Relaxed structures: P4/mmm MnIr(110) on P63mc CdS(10-10)

4 cells of MnIr(110) on 2 of CdS(10-10), with [1-12] along [1-21-3]; the film is strained by +4.0% and −2.9% in the plane and −0.6% along its normal. The learned potential PET-MAD placed the film on the substrate, for up to three pairs of terminations. DFT then relaxed up to 6 Å on each side of the interface, with the rest of the substrate held and the rest of the film rigid, and the same atoms of each slab alone.

The strained slab of P4/mmm MnIr(110) alone (24 Ir and 24 Mn atoms), relaxed in r2SCAN+rVV10:
48
Lattice="4.1492 6.7608 0 -4.1492 6.7608 0 0 0 23.04" pbc="T T F"
Mn 0.712 1.302 6.62
Mn -1.363 4.682 6.62
Mn 1.749 6.373 6.62
Mn -0.325 9.753 6.62
Ir 1.23 3.837 6.781
Ir -0.844 7.218 6.781
Ir 2.268 8.908 6.781
Ir 0.193 12.288 6.781
Mn -0.326 2.993 8.633
Mn 2.786 4.683 8.633
Ir 0.193 5.528 8.615
Mn -2.4 6.373 8.633
Ir 3.305 7.218 8.615
Mn 0.712 8.063 8.633
Ir -1.882 8.908 8.615
Ir 1.23 10.599 8.615
Mn 0.712 1.303 10.543
Mn -1.363 4.683 10.543
Mn 1.749 6.373 10.543
Mn -0.326 9.754 10.543
Ir 1.23 3.838 10.56
Ir -0.844 7.218 10.56
Ir 2.268 8.909 10.56
Ir 0.193 12.289 10.56
Mn -0.326 2.993 12.479
Mn 2.786 4.683 12.479
Ir 0.193 5.528 12.479
Mn -2.4 6.373 12.479
Ir 3.305 7.218 12.479
Mn 0.712 8.064 12.479
Ir -1.882 8.909 12.479
Ir 1.23 10.599 12.479
Mn 0.712 1.303 14.396
Ir 1.23 3.838 14.396
Mn -1.363 4.683 14.396
Mn 1.749 6.373 14.396
Ir -0.844 7.219 14.396
Ir 2.267 8.909 14.396
Mn -0.326 9.754 14.396
Ir 0.193 12.289 14.396
Mn -0.326 2.993 16.313
Mn 2.786 4.683 16.313
Ir 0.193 5.528 16.313
Mn -2.4 6.373 16.313
Ir 3.305 7.218 16.313
Mn 0.712 8.064 16.313
Ir -1.882 8.909 16.313
Ir 1.23 10.599 16.313
